Relaxed structures: BiBrTe on CdPSe3

In the stack, the two sheets are strained by up to about 3% to share a cell.

The stack (Bi9Br9Cd8P8Se24Te9), relaxed in r2SCAN+rVV10:
67
Lattice="12.9446 0 0 -6.4723 11.2104 0 0 0 24.7681" pbc="T T F"
Se -1.014 1.911 6.992
Se 5.462 1.911 6.989
Se 2.085 3.77 6.989
Se 8.559 3.777 6.989
Se -1.076 5.525 6.987
Se 5.395 5.526 6.989
Se -4.248 7.518 6.99
Se 2.226 7.517 6.987
Se -1.148 9.379 6.986
Se 5.322 9.378 6.993
Se -4.309 11.132 6.992
Se 2.163 11.13 6.99
P -0.001 3.738 7.64
P 6.472 3.738 7.639
P -3.233 9.342 7.639
P 3.235 9.341 7.642
Cd 3.237 1.868 8.717
Cd 9.71 1.87 8.715
Cd 0 7.474 8.712
Cd 6.471 7.472 8.716
Cd -0.001 0.001 8.828
Cd -3.236 5.604 8.829
Cd 3.238 5.606 8.827
Cd -0.001 11.209 8.827
P -0.001 3.738 9.906
P 6.471 3.738 9.904
P -3.231 9.342 9.906
P 3.234 9.339 9.91
Se 7.56 1.954 10.545
Se 1.024 5.567 10.537
Se 1.07 1.951 10.568
Se -2.085 3.706 10.573
Se 4.384 3.686 10.559
Se 7.474 5.567 10.562
Se -2.166 7.542 10.553
Se 4.31 7.552 10.572
Se -5.317 9.31 10.555
Se 1.14 9.31 10.554
Se -2.222 11.167 10.57
Se 4.246 11.162 10.571
Te 2.475 1.412 14.196
Te 6.772 1.408 14.207
Te 11.099 1.423 14.196
Te 0.3 5.147 14.211
Te 8.949 5.15 14.197
Te 4.626 5.162 14.197
Te -1.845 8.898 14.201
Te 2.477 8.886 14.202
Te 6.771 8.884 14.206
Bi 0.309 0.171 15.937
Bi 4.624 0.169 15.94
Bi 8.941 0.17 15.939
Bi -1.848 3.906 15.94
Bi 2.468 3.906 15.939
Bi 6.782 3.908 15.938
Bi -4.005 7.643 15.939
Bi 0.31 7.645 15.942
Bi 4.624 7.644 15.941
Br 0.315 2.658 17.754
Br 4.626 2.668 17.752
Br 8.934 2.658 17.755
Br -1.848 6.404 17.753
Br 2.462 6.393 17.755
Br 6.788 6.394 17.754
Br -4.012 10.132 17.754
Br 0.316 10.133 17.754
Br 4.626 10.142 17.753
